Relaxed structures from a DFT study of these cases:
- (3-aminopropyl)triethoxysilane adsorbed on amorphous Al2O3 with 7.2 OH per nm²
- the reaction O-H* + APTES → O-Si(OEt)2(C3H8N)* + EtOH (APTES = (3-aminopropyl)triethoxysilane) on amorphous Al2O3 with 7.2 OH per nm²
- the reaction APTES → C9H22NO3Si* + H* (by N-H scission; APTES = (3-aminopropyl)triethoxysilane) on amorphous Al2O3 with 7.2 OH per nm²
- the reaction OH* + APTES → C9H22NO3Si* + H2O (APTES = (3-aminopropyl)triethoxysilane) on amorphous Al2O3 with 7.2 OH per nm²

They can include metastable forms and reference structures, such as a clean host or a free molecule. Learned potentials proposed many of the starting structures, and made any amorphous part.

A slab (Al36C9H37NO64Si), relaxed in r2SCAN+rVV10 with the first 52 atoms held:
148
Lattice="10.3634 0 0 -0.0736 10.699 0 0 0 35" pbc="T T F"
H 0.559 4.656 6
H 9.607 0.713 6.198
H 5.632 10.403 6.731
O 0.467 5.129 6.828
O 9.748 10.666 6.761
H 9.216 6.821 7.071
O 5.081 10.394 7.52
H 5.85 3.325 7.611
H 1.074 0.032 7.696
O 8.667 6.339 7.703
O 9.895 2.857 7.856
O 7.309 9.059 7.923
O 7.394 1.112 8.008
O 5.21 2.731 8.013
O 2.407 3.369 8.13
Al 9.449 4.684 8.081
Al 1.776 5.05 8.104
O 2.843 6.349 8.106
Al 8.641 10.293 8.097
O 1.708 0.529 8.281
Al 1.059 2.227 8.485
Al 5.694 1.061 8.626
O 7.882 4.029 8.639
O 9.609 8.793 8.656
Al 8.473 2.212 8.85
Al 5.698 9.097 8.78
Al 8.071 7.672 8.858
O 3.776 9.044 9.201
Al 3.864 3.176 9.336
O 0.419 4.942 9.326
O 9.387 0.712 9.424
Al 3.141 7.388 9.432
O 4.031 1.361 9.509
O 6.329 7.542 9.528
Al 2.936 10.63 9.5
O 5.972 10.427 9.972
Al 6.879 4.149 10.114
O 0.801 2.328 10.245
O 5.134 4.168 10.174
Al 10.305 8.272 10.16
O 1.593 7.613 10.329
O 9.011 7.104 10.36
O 7.605 2.534 10.503
O 2.728 4.054 10.619
Al 0.226 0.58 10.739
O 4.096 6.629 10.674
Al 0.954 4.024 10.782
O 1.936 10.629 10.955
O 7.274 5.504 11.122
Al 5.875 6.843 11.183
O 9.971 9.604 11.252
Al 4.009 4.947 11.604
Al 5.896 10.119 11.643
Al 8.886 5.938 11.72
O 10.04 4.538 11.949
Al 8.029 1.821 12.086
Al 1.993 7.263 12.073
O 9.749 1.321 12.214
O 6.372 8.446 12.206
O 4.393 10.54 12.494
O 6.881 0.572 12.582
O 2.475 5.643 12.559
O 5.237 5.974 12.616
O 0.27 7.423 12.649
Al 2.559 10.399 12.684
O 4.533 3.558 12.753
Al 10.098 9.126 12.898
O 2.746 8.532 13.042
O 7.691 3.129 13.203
O 2.314 1.432 13.332
O 8.599 5.936 13.535
O 0.887 10.225 13.534
Al 0.401 1.203 13.714
Al 3.508 2.594 13.825
Al 6.04 3.343 13.765
Al 9.577 4.348 13.818
Al 7.065 8.471 13.89
Al 5.365 0.24 14.026
O 8.811 8.642 13.956
Al 2.258 5.34 14.297
Al 5.153 6.13 14.317
O 0.272 2.908 14.352
Al 9.961 7.002 14.409
O 5.09 1.915 14.496
O 0.538 5.473 14.52
H 1.195 3.256 14.647
O 2.647 3.736 14.811
O 6.616 9.978 14.788
O 9.408 0.908 14.937
O 6.03 4.696 14.902
O 3.498 6.554 14.854
O 6.476 7.15 14.88
Al 2.862 8.319 14.901
O 3.885 9.975 14.886
O 1.011 8.021 15.127
O 8.648 4.125 15.411
Al 7.592 5.632 15.407
Al 8.049 10.63 15.642
H 3.888 10.087 15.849
Al 9.148 2.484 15.894
O 8.97 6.826 15.932
H 0.841 8.295 16.035
H 8.704 7.695 16.305
O 7.626 1.505 16.421
H 3.349 1.523 16.69
O 3.029 8.558 16.681
H 5.104 3.859 16.829
O 8.486 9.408 16.813
H 4.429 6.136 17.014
H 6.916 1.603 17.077
H 2.966 7.773 17.225
O 10.12 2.485 17.331
H 0.545 3.03 17.323
N 7.235 5.488 17.397
H 2.477 0.176 17.453
C 3.171 0.999 17.633
H 3.59 3.915 17.638
H 9.023 9.7 17.551
H 4.803 10.354 17.588
H 7.215 4.503 17.661
H 8.149 5.798 17.722
C 4.649 4.152 17.784
C 4.799 5.673 17.933
H 6.268 7.248 17.998
C 4.463 0.456 18.205
C 6.208 6.179 18.215
O 5.492 1.457 18.303
H 2.695 1.694 18.327
H 4.156 6.048 18.738
Si 5.326 2.929 19.002
H 4.293 0.037 19.201
O 6.861 3.387 19.34
H 6.455 6.026 19.27
H 8.096 1.73 19.371
H 9.493 3.741 19.56
H 2.227 4.14 19.619
C 7.791 2.54 20.04
O 4.428 2.697 20.347
C 8.989 3.359 20.448
C 2.339 3.874 20.672
H 1.836 2.92 20.834
H 7.29 2.103 20.912
H 4.322 4.711 20.872
H 9.697 2.731 20.991
C 3.799 3.764 21.057
H 8.695 4.189 21.094
H 1.837 4.636 21.272
H 3.899 3.543 22.122

A slab (Al36C9H37NO64Si), relaxed in r2SCAN+rVV10 with the first 52 atoms held:
148
Lattice="10.3634 0 0 -0.0736 10.699 0 0 0 35" pbc="T T F"
H 0.559 4.656 6
H 9.607 0.713 6.198
H 5.632 10.403 6.731
O 0.467 5.129 6.828
O 9.748 10.666 6.761
H 9.216 6.821 7.071
O 5.081 10.394 7.52
H 5.85 3.325 7.611
H 1.074 0.032 7.696
O 8.667 6.339 7.703
O 9.895 2.857 7.856
O 7.309 9.059 7.923
O 7.394 1.112 8.008
O 5.21 2.731 8.013
O 2.407 3.369 8.13
Al 9.449 4.684 8.081
Al 1.776 5.05 8.104
O 2.843 6.349 8.106
Al 8.641 10.293 8.097
O 1.708 0.529 8.281
Al 1.059 2.227 8.485
Al 5.694 1.061 8.626
O 7.882 4.029 8.639
O 9.609 8.793 8.656
Al 8.473 2.212 8.85
Al 5.698 9.097 8.78
Al 8.071 7.672 8.858
O 3.776 9.044 9.201
Al 3.864 3.176 9.336
O 0.419 4.942 9.326
O 9.387 0.712 9.424
Al 3.141 7.388 9.432
O 4.031 1.361 9.509
O 6.329 7.542 9.528
Al 2.936 10.63 9.5
O 5.972 10.427 9.972
Al 6.879 4.149 10.114
O 0.801 2.328 10.245
O 5.134 4.168 10.174
Al 10.305 8.272 10.16
O 1.593 7.613 10.329
O 9.011 7.104 10.36
O 7.605 2.534 10.503
O 2.728 4.054 10.619
Al 0.226 0.58 10.739
O 4.096 6.629 10.674
Al 0.954 4.024 10.782
O 1.936 10.629 10.955
O 7.274 5.504 11.122
Al 5.875 6.843 11.183
O 9.971 9.604 11.252
Al 4.009 4.947 11.604
Al 8.883 5.935 11.693
Al 5.94 10.136 11.663
O 10.056 4.559 11.96
Al 8.055 1.792 12.062
Al 1.975 7.267 12.084
O 9.794 1.366 12.195
O 6.339 8.416 12.179
O 7.173 0.378 12.485
O 4.438 10.545 12.549
O 2.451 5.638 12.56
O 5.23 5.951 12.613
O 0.259 7.457 12.7
Al 2.559 10.369 12.732
O 4.509 3.558 12.775
Al 10.041 9.155 12.898
O 2.747 8.503 13.067
O 7.6 3.041 13.202
O 2.274 1.439 13.291
O 8.613 5.944 13.504
O 0.862 10.213 13.545
Al 0.401 1.207 13.683
Al 3.456 2.594 13.794
Al 5.993 3.281 13.805
Al 9.692 4.395 13.808
Al 7.014 8.524 13.843
O 8.767 8.653 13.979
Al 5.07 0.15 14.229
O 0.276 2.916 14.339
Al 2.26 5.354 14.303
Al 5.121 6.116 14.313
O 4.991 1.884 14.524
Al 9.949 7.068 14.462
O 0.546 5.534 14.557
H 1.225 3.255 14.656
O 2.586 3.724 14.794
O 6.473 7.142 14.787
O 6.461 9.982 14.781
O 9.407 0.892 14.921
O 6.045 4.695 14.907
O 3.489 6.541 14.862
O 3.484 10.113 14.885
Al 2.824 8.33 14.96
Al 7.625 5.637 15.07
O 0.97 8.058 15.239
O 8.657 4.168 15.325
Al 8.009 0.001 15.572
H 2.916 10.662 15.641
Al 9.12 2.511 15.778
O 8.833 6.762 15.944
O 7.541 1.626 16.232
H 0.956 8.025 16.205
H 8.511 7.612 16.306
H 1.149 0.084 16.369
H 1.767 1.568 16.389
N 2.013 0.592 16.554
O 3.07 8.385 16.73
O 8.326 9.499 16.779
H 3.673 2.851 16.876
H 6.967 1.937 16.961
H 3.325 7.548 17.122
O 10.125 2.531 17.206
H 5.673 7.534 17.278
H 0.018 3.408 17.495
H 8.931 9.754 17.477
H 4.473 0.672 17.722
H 7.169 5.584 17.868
C 2.358 0.463 17.984
C 3.664 2.67 17.955
O 5.193 5.052 18.172
H 2.383 10.097 18.192
C 3.67 1.167 18.28
H 2.738 3.133 18.324
C 5.97 7.33 18.307
O 6.477 2.685 18.427
C 6.319 5.876 18.502
H 6.834 7.961 18.525
H 1.555 0.894 18.596
Si 5.099 3.523 18.739
H 8.428 2.309 18.887
H 7.128 0.155 18.962
H 5.149 7.622 18.966
H 3.896 1.008 19.341
C 7.46 2.242 19.389
H 6.624 5.689 19.541
C 7.17 0.825 19.825
H 7.452 2.923 20.243
H 6.219 0.767 20.357
O 5.01 3.526 20.378
H 3.526 4.985 20.423
H 7.959 0.472 20.493
H 2.434 2.755 20.774
C 3.983 4.23 21.076
C 2.936 3.269 21.597
H 4.459 4.763 21.904
H 3.399 2.517 22.237
H 2.182 3.803 22.178

A slab (Al36C9H37NO64Si), relaxed in r2SCAN+rVV10 with the first 52 atoms held:
148
Lattice="10.3634 0 0 -0.0736 10.699 0 0 0 35" pbc="T T F"
H 0.559 4.656 6
H 9.607 0.713 6.198
H 5.632 10.403 6.731
O 0.467 5.129 6.828
O 9.748 10.666 6.761
H 9.216 6.821 7.071
O 5.081 10.394 7.52
H 5.85 3.325 7.611
H 1.074 0.032 7.696
O 8.667 6.339 7.703
O 9.895 2.857 7.856
O 7.309 9.059 7.923
O 7.394 1.112 8.008
O 5.21 2.731 8.013
O 2.407 3.369 8.13
Al 9.449 4.684 8.081
Al 1.776 5.05 8.104
O 2.843 6.349 8.106
Al 8.641 10.293 8.097
O 1.708 0.529 8.281
Al 1.059 2.227 8.485
Al 5.694 1.061 8.626
O 7.882 4.029 8.639
O 9.609 8.793 8.656
Al 8.473 2.212 8.85
Al 5.698 9.097 8.78
Al 8.071 7.672 8.858
O 3.776 9.044 9.201
Al 3.864 3.176 9.336
O 0.419 4.942 9.326
O 9.387 0.712 9.424
Al 3.141 7.388 9.432
O 4.031 1.361 9.509
O 6.329 7.542 9.528
Al 2.936 10.63 9.5
O 5.972 10.427 9.972
Al 6.879 4.149 10.114
O 0.801 2.328 10.245
O 5.134 4.168 10.174
Al 10.305 8.272 10.16
O 1.593 7.613 10.329
O 9.011 7.104 10.36
O 7.605 2.534 10.503
O 2.728 4.054 10.619
Al 0.226 0.58 10.739
O 4.096 6.629 10.674
Al 0.954 4.024 10.782
O 1.936 10.629 10.955
O 7.274 5.504 11.122
Al 5.875 6.843 11.183
O 9.971 9.604 11.252
Al 4.009 4.947 11.604
Al 5.896 10.119 11.642
Al 8.886 5.938 11.721
O 10.04 4.539 11.949
Al 8.028 1.82 12.086
Al 1.992 7.262 12.073
O 9.747 1.321 12.214
O 6.372 8.447 12.209
O 4.394 10.54 12.492
O 6.88 0.571 12.582
O 2.476 5.643 12.56
O 5.237 5.975 12.617
O 0.269 7.421 12.649
Al 2.559 10.399 12.685
O 4.532 3.558 12.752
Al 10.098 9.125 12.897
O 2.745 8.532 13.042
O 7.689 3.129 13.202
O 2.314 1.431 13.331
O 8.599 5.935 13.536
O 0.887 10.225 13.534
Al 0.4 1.202 13.713
Al 3.508 2.593 13.824
Al 6.039 3.345 13.764
Al 9.578 4.349 13.817
Al 7.067 8.474 13.894
Al 5.367 0.241 14.024
O 8.812 8.639 13.956
O 0.273 2.908 14.346
Al 2.259 5.34 14.298
Al 5.154 6.132 14.317
Al 9.96 7.002 14.41
O 5.091 1.916 14.495
O 0.539 5.473 14.52
H 1.196 3.255 14.641
O 2.646 3.735 14.81
O 6.62 9.984 14.793
O 9.405 0.909 14.938
O 6.03 4.697 14.902
O 3.499 6.555 14.855
O 6.476 7.152 14.881
Al 2.862 8.32 14.901
O 3.887 9.976 14.883
O 1.01 8.021 15.127
O 8.649 4.123 15.408
Al 7.594 5.63 15.405
Al 8.047 10.638 15.654
H 3.887 10.09 15.845
Al 9.16 2.487 15.894
O 8.969 6.824 15.934
H 0.837 8.307 16.031
H 8.702 7.692 16.308
O 7.643 1.512 16.446
H 3.363 1.559 16.671
O 3.031 8.566 16.679
H 5.081 3.897 16.838
O 8.483 9.408 16.817
H 4.451 6.192 17.012
H 6.938 1.624 17.105
H 2.954 7.788 17.231
O 10.162 2.5 17.311
H 0.585 3.046 17.274
H 2.509 0.188 17.414
N 7.24 5.474 17.396
C 3.186 1.022 17.606
H 3.564 3.993 17.633
H 9.009 9.696 17.565
H 4.852 10.418 17.553
H 7.182 4.49 17.653
H 8.163 5.749 17.724
C 4.627 4.206 17.789
C 4.811 5.724 17.932
H 6.317 7.264 17.974
C 4.484 0.496 18.184
C 6.233 6.2 18.209
O 5.488 1.518 18.317
H 2.692 1.699 18.306
H 4.178 6.116 18.736
Si 5.261 2.979 19.026
H 4.311 0.05 19.167
H 6.477 6.057 19.265
H 9.45 3.387 19.449
O 6.765 3.462 19.458
H 2.095 4.133 19.524
H 7.734 1.672 19.844
O 4.296 2.716 20.318
C 7.618 2.664 20.295
C 8.958 3.344 20.423
C 2.178 3.858 20.577
H 1.688 2.893 20.713
H 8.843 4.352 20.829
H 4.138 4.728 20.841
C 3.626 3.772 21.008
H 9.596 2.774 21.102
H 1.643 4.604 21.168
H 7.135 2.541 21.271
H 3.696 3.551 22.076

A slab (Al36C9H37NO64Si), relaxed in r2SCAN+rVV10 with the first 52 atoms held:
148
Lattice="10.3634 0 0 -0.0736 10.699 0 0 0 35" pbc="T T F"
H 0.559 4.656 6
H 9.607 0.713 6.198
H 5.632 10.403 6.731
O 0.467 5.129 6.828
O 9.748 10.666 6.761
H 9.216 6.821 7.071
O 5.081 10.394 7.52
H 5.85 3.325 7.611
H 1.074 0.032 7.696
O 8.667 6.339 7.703
O 9.895 2.857 7.856
O 7.309 9.059 7.923
O 7.394 1.112 8.008
O 5.21 2.731 8.013
O 2.407 3.369 8.13
Al 9.449 4.684 8.081
Al 1.776 5.05 8.104
O 2.843 6.349 8.106
Al 8.641 10.293 8.097
O 1.708 0.529 8.281
Al 1.059 2.227 8.485
Al 5.694 1.061 8.626
O 7.882 4.029 8.639
O 9.609 8.793 8.656
Al 8.473 2.212 8.85
Al 5.698 9.097 8.78
Al 8.071 7.672 8.858
O 3.776 9.044 9.201
Al 3.864 3.176 9.336
O 0.419 4.942 9.326
O 9.387 0.712 9.424
Al 3.141 7.388 9.432
O 4.031 1.361 9.509
O 6.329 7.542 9.528
Al 2.936 10.63 9.5
O 5.972 10.427 9.972
Al 6.879 4.149 10.114
O 0.801 2.328 10.245
O 5.134 4.168 10.174
Al 10.305 8.272 10.16
O 1.593 7.613 10.329
O 9.011 7.104 10.36
O 7.605 2.534 10.503
O 2.728 4.054 10.619
Al 0.226 0.58 10.739
O 4.096 6.629 10.674
Al 0.954 4.024 10.782
O 1.936 10.629 10.955
O 7.274 5.504 11.122
Al 5.875 6.843 11.183
O 9.971 9.604 11.252
Al 4.009 4.947 11.604
Al 8.882 5.935 11.693
Al 5.945 10.135 11.663
O 10.055 4.559 11.959
Al 8.058 1.791 12.06
Al 1.972 7.268 12.086
O 9.798 1.371 12.19
O 6.344 8.414 12.181
O 7.184 0.373 12.479
O 4.442 10.545 12.547
O 2.447 5.639 12.559
O 5.229 5.952 12.614
O 0.254 7.46 12.706
Al 2.563 10.369 12.736
O 4.509 3.558 12.77
Al 10.04 9.16 12.901
O 2.748 8.501 13.068
O 7.601 3.041 13.198
O 2.277 1.443 13.283
O 8.614 5.947 13.506
O 0.864 10.217 13.542
Al 0.407 1.211 13.674
Al 3.458 2.596 13.791
Al 5.994 3.285 13.797
Al 9.69 4.39 13.808
Al 7.01 8.526 13.847
O 8.766 8.677 13.999
Al 5.068 0.152 14.229
O 0.282 2.917 14.333
Al 2.26 5.352 14.302
Al 5.12 6.117 14.315
O 4.996 1.887 14.52
Al 9.955 7.064 14.469
O 0.546 5.529 14.558
H 1.228 3.255 14.651
O 2.592 3.724 14.795
O 6.472 7.142 14.791
O 6.46 9.989 14.777
O 9.406 0.898 14.9
O 6.046 4.695 14.901
O 3.487 6.538 14.862
O 3.471 10.125 14.872
Al 2.828 8.333 14.96
Al 7.626 5.633 15.07
O 0.975 8.057 15.241
O 8.651 4.155 15.323
H 2.9 10.67 15.642
Al 7.97 10.663 15.556
Al 9.126 2.5 15.785
O 8.836 6.754 15.944
H 0.903 8.114 16.203
O 7.581 1.571 16.292
H 8.531 7.613 16.306
H 1.151 0.102 16.432
H 1.797 1.572 16.401
N 2.033 0.594 16.572
O 3.128 8.402 16.718
O 8.439 9.448 16.728
H 3.888 2.781 16.793
H 7.051 1.848 17.064
H 3.319 7.548 17.11
O 10.153 2.566 17.197
H 5.824 7.543 17.31
H 0.107 3.45 17.392
H 8.239 9.616 17.649
H 4.544 0.598 17.67
C 3.81 2.629 17.872
C 2.427 0.474 17.99
H 7.297 5.628 18.002
O 5.324 5.02 18.141
C 3.773 1.134 18.236
H 2.87 3.115 18.17
H 2.422 10.108 18.212
C 6.005 7.321 18.363
H 1.66 0.938 18.622
O 6.56 2.62 18.569
C 6.389 5.875 18.57
H 8.66 0.902 18.707
Si 5.181 3.504 18.736
H 6.812 7.969 18.712
H 5.102 7.565 18.925
H 8.437 3.297 19.096
H 4.019 0.991 19.294
C 7.667 2.632 19.497
C 8.219 1.235 19.648
H 6.613 5.69 19.63
H 7.436 0.544 19.965
H 3.487 5.034 20.24
H 9.011 1.233 20.4
O 4.958 3.567 20.362
H 7.314 3.019 20.455
H 2.35 2.828 20.589
C 3.887 4.302 20.953
C 2.795 3.367 21.428
H 4.303 4.863 21.795
H 2.005 3.93 21.93
H 3.2 2.637 22.129

A slab (Al36C9H37NO64Si), relaxed in r2SCAN+rVV10 with the first 52 atoms held:
148
Lattice="10.3634 0 0 -0.0736 10.699 0 0 0 35" pbc="T T F"
H 0.559 4.656 6
H 9.607 0.713 6.198
H 5.632 10.403 6.731
O 0.467 5.129 6.828
O 9.748 10.666 6.761
H 9.216 6.821 7.071
O 5.081 10.394 7.52
H 5.85 3.325 7.611
H 1.074 0.032 7.696
O 8.667 6.339 7.703
O 9.895 2.857 7.856
O 7.309 9.059 7.923
O 7.394 1.112 8.008
O 5.21 2.731 8.013
O 2.407 3.369 8.13
Al 9.449 4.684 8.081
Al 1.776 5.05 8.104
O 2.843 6.349 8.106
Al 8.641 10.293 8.097
O 1.708 0.529 8.281
Al 1.059 2.227 8.485
Al 5.694 1.061 8.626
O 7.882 4.029 8.639
O 9.609 8.793 8.656
Al 8.473 2.212 8.85
Al 5.698 9.097 8.78
Al 8.071 7.672 8.858
O 3.776 9.044 9.201
Al 3.864 3.176 9.336
O 0.419 4.942 9.326
O 9.387 0.712 9.424
Al 3.141 7.388 9.432
O 4.031 1.361 9.509
O 6.329 7.542 9.528
Al 2.936 10.63 9.5
O 5.972 10.427 9.972
Al 6.879 4.149 10.114
O 0.801 2.328 10.245
O 5.134 4.168 10.174
Al 10.305 8.272 10.16
O 1.593 7.613 10.329
O 9.011 7.104 10.36
O 7.605 2.534 10.503
O 2.728 4.054 10.619
Al 0.226 0.58 10.739
O 4.096 6.629 10.674
Al 0.954 4.024 10.782
O 1.936 10.629 10.955
O 7.274 5.504 11.122
Al 5.875 6.843 11.183
O 9.971 9.604 11.252
Al 4.009 4.947 11.604
Al 5.928 10.126 11.647
Al 8.887 5.942 11.714
O 10.027 4.533 11.942
Al 8.04 1.822 12.079
Al 1.974 7.262 12.074
O 9.758 1.334 12.196
O 6.368 8.431 12.196
O 4.411 10.523 12.475
O 6.937 0.556 12.573
O 2.458 5.642 12.557
O 5.233 5.975 12.633
O 0.237 7.412 12.645
O 4.543 3.566 12.747
Al 2.572 10.382 12.707
Al 10.077 9.122 12.902
O 2.734 8.516 13.048
O 7.709 3.14 13.211
O 2.291 1.448 13.284
O 8.57 5.922 13.527
O 0.887 10.211 13.528
Al 0.408 1.188 13.676
Al 3.494 2.595 13.784
Al 6.041 3.339 13.768
Al 9.523 4.328 13.793
Al 7.027 8.436 13.88
O 8.77 8.649 13.956
Al 5.263 0.205 14.06
O 0.232 2.888 14.335
Al 2.223 5.36 14.294
Al 5.116 6.127 14.339
Al 9.916 6.975 14.401
O 5.079 1.909 14.46
O 0.497 5.447 14.518
H 1.141 3.255 14.626
O 2.624 3.74 14.769
O 6.529 9.938 14.778
O 3.66 10.115 14.836
O 9.391 0.856 14.867
O 6.006 4.679 14.948
O 3.463 6.569 14.871
O 6.458 7.123 14.898
Al 2.781 8.36 14.925
O 0.93 8.003 15.107
O 8.642 4.1 15.435
Al 7.568 5.583 15.441
Al 8.021 10.585 15.559
H 3.358 10.679 15.607
Al 9.19 2.435 15.816
O 8.898 6.786 15.929
H 0.883 8.138 16.065
O 7.64 1.49 16.334
H 8.635 7.67 16.269
H 2.642 2.262 16.351
H 3.922 4.208 16.55
N 2.88 1.347 16.735
O 2.795 8.565 16.699
H 5.351 2.343 16.773
O 8.442 9.402 16.781
H 1.985 0.964 17.028
H 7.039 1.69 17.051
H 5.12 8.72 17.106
O 10.266 2.245 17.169
H 3.117 7.792 17.171
H 9.14 9.675 17.382
H 0.323 3.018 17.542
H 9.791 4.996 17.503
O 7.052 5.418 17.485
C 4.31 4.036 17.553
C 4.822 2.591 17.696
H 6.578 7.913 17.666
O 4.802 6.818 17.769
C 3.735 1.538 17.918
C 5.522 8.069 17.882
Si 5.471 5.372 18.097
H 4.203 0.576 18.151
H 3.454 4.187 18.232
H 8.364 6.895 18.154
H 5.523 2.516 18.538
C 9.279 4.974 18.464
C 8.088 5.887 18.45
H 8.986 3.95 18.698
H 3.142 1.826 18.8
H 9.966 5.321 19.241
C 5.322 8.678 19.251
H 5.857 9.629 19.31
H 7.617 5.919 19.427
H 4.262 8.867 19.433
O 5.702 5.156 19.711
H 5.706 8.025 20.038
H 3.747 5.713 20.162
H 3.956 3.233 20.502
C 4.63 5.278 20.646
C 4.302 3.936 21.261
H 4.95 5.985 21.418
H 5.184 3.513 21.744
H 3.515 4.046 22.01

A slab (Al36C9H37NO64Si), relaxed in r2SCAN+rVV10 with the first 52 atoms held:
148
Lattice="10.3634 0 0 -0.0736 10.699 0 0 0 35" pbc="T T F"
H 0.559 4.656 6
H 9.607 0.713 6.198
H 5.632 10.403 6.731
O 0.467 5.129 6.828
O 9.748 10.666 6.761
H 9.216 6.821 7.071
O 5.081 10.394 7.52
H 5.85 3.325 7.611
H 1.074 0.032 7.696
O 8.667 6.339 7.703
O 9.895 2.857 7.856
O 7.309 9.059 7.923
O 7.394 1.112 8.008
O 5.21 2.731 8.013
O 2.407 3.369 8.13
Al 9.449 4.684 8.081
Al 1.776 5.05 8.104
O 2.843 6.349 8.106
Al 8.641 10.293 8.097
O 1.708 0.529 8.281
Al 1.059 2.227 8.485
Al 5.694 1.061 8.626
O 7.882 4.029 8.639
O 9.609 8.793 8.656
Al 8.473 2.212 8.85
Al 5.698 9.097 8.78
Al 8.071 7.672 8.858
O 3.776 9.044 9.201
Al 3.864 3.176 9.336
O 0.419 4.942 9.326
O 9.387 0.712 9.424
Al 3.141 7.388 9.432
O 4.031 1.361 9.509
O 6.329 7.542 9.528
Al 2.936 10.63 9.5
O 5.972 10.427 9.972
Al 6.879 4.149 10.114
O 0.801 2.328 10.245
O 5.134 4.168 10.174
Al 10.305 8.272 10.16
O 1.593 7.613 10.329
O 9.011 7.104 10.36
O 7.605 2.534 10.503
O 2.728 4.054 10.619
Al 0.226 0.58 10.739
O 4.096 6.629 10.674
Al 0.954 4.024 10.782
O 1.936 10.629 10.955
O 7.274 5.504 11.122
Al 5.875 6.843 11.183
O 9.971 9.604 11.252
Al 4.009 4.947 11.604
Al 8.887 5.932 11.694
Al 5.936 10.136 11.656
O 10.055 4.549 11.962
Al 8.049 1.802 12.069
Al 1.978 7.263 12.085
O 9.783 1.363 12.195
O 6.345 8.422 12.174
O 7.111 0.425 12.509
O 4.425 10.539 12.516
O 2.459 5.639 12.572
O 5.228 5.959 12.617
O 0.257 7.44 12.693
Al 2.557 10.378 12.735
O 4.514 3.564 12.764
Al 10.052 9.143 12.898
O 2.738 8.505 13.07
O 7.615 3.07 13.204
O 2.265 1.452 13.276
O 8.608 5.924 13.51
O 0.859 10.216 13.548
Al 0.388 1.202 13.69
Al 3.457 2.599 13.779
Al 5.995 3.291 13.799
Al 9.67 4.368 13.814
Al 7.015 8.511 13.84
O 8.767 8.637 13.962
Al 5.101 0.162 14.175
Al 2.257 5.355 14.315
Al 5.112 6.128 14.316
O 0.272 2.903 14.361
O 4.999 1.886 14.497
Al 9.945 7.046 14.457
O 0.537 5.512 14.554
H 1.204 3.245 14.668
O 2.61 3.728 14.805
O 6.474 7.138 14.788
O 6.456 9.965 14.772
O 3.487 10.145 14.836
O 9.354 0.9 14.889
O 6.032 4.699 14.911
O 3.481 6.557 14.884
Al 2.808 8.361 14.961
Al 7.622 5.629 15.076
O 0.961 8.043 15.222
O 8.646 4.146 15.353
H 3.115 0.069 15.581
Al 7.924 10.679 15.565
Al 9.092 2.482 15.811
O 8.829 6.752 15.943
H 2.482 2.031 16.245
H 0.891 8.147 16.179
O 7.506 1.586 16.277
H 8.508 7.611 16.288
N 2.557 1.073 16.591
O 3.057 8.507 16.722
O 8.328 9.455 16.746
H 1.615 0.853 16.915
H 7.057 1.738 17.13
O 10.078 2.366 17.24
H 3.198 7.683 17.189
H 4.934 6.163 17.265
H 4.46 1.398 17.357
H 9.036 9.667 17.356
H 6.876 4.596 17.548
H 0.03 3.175 17.642
C 3.484 1.075 17.735
H 6.405 7.067 17.663
C 5.684 6.337 18.039
H 3.594 0.041 18.073
C 6.353 5.035 18.407
H 2.898 3.001 18.465
H 6.479 9.864 18.682
H 8.457 0.828 18.782
O 5.349 4.113 18.842
O 6.693 1.831 18.871
C 3.021 1.987 18.861
H 5.184 6.77 18.908
H 2.029 1.656 19.189
H 7.094 5.184 19.202
C 7.604 0.879 19.461
C 6.869 10.229 19.633
Si 5.649 2.777 19.717
H 7.599 9.501 19.994
C 3.988 2.018 20.052
H 4.132 1.006 20.447
H 7.957 1.277 20.414
H 6.054 10.279 20.358
H 3.535 2.593 20.869
O 6.448 3.105 21.11
H 5.008 4.457 21.77
C 5.905 3.939 22.131
H 6.651 4.706 22.358
H 4.833 2.368 23.146
C 5.589 3.124 23.365
H 6.486 2.616 23.722
H 5.213 3.767 24.163
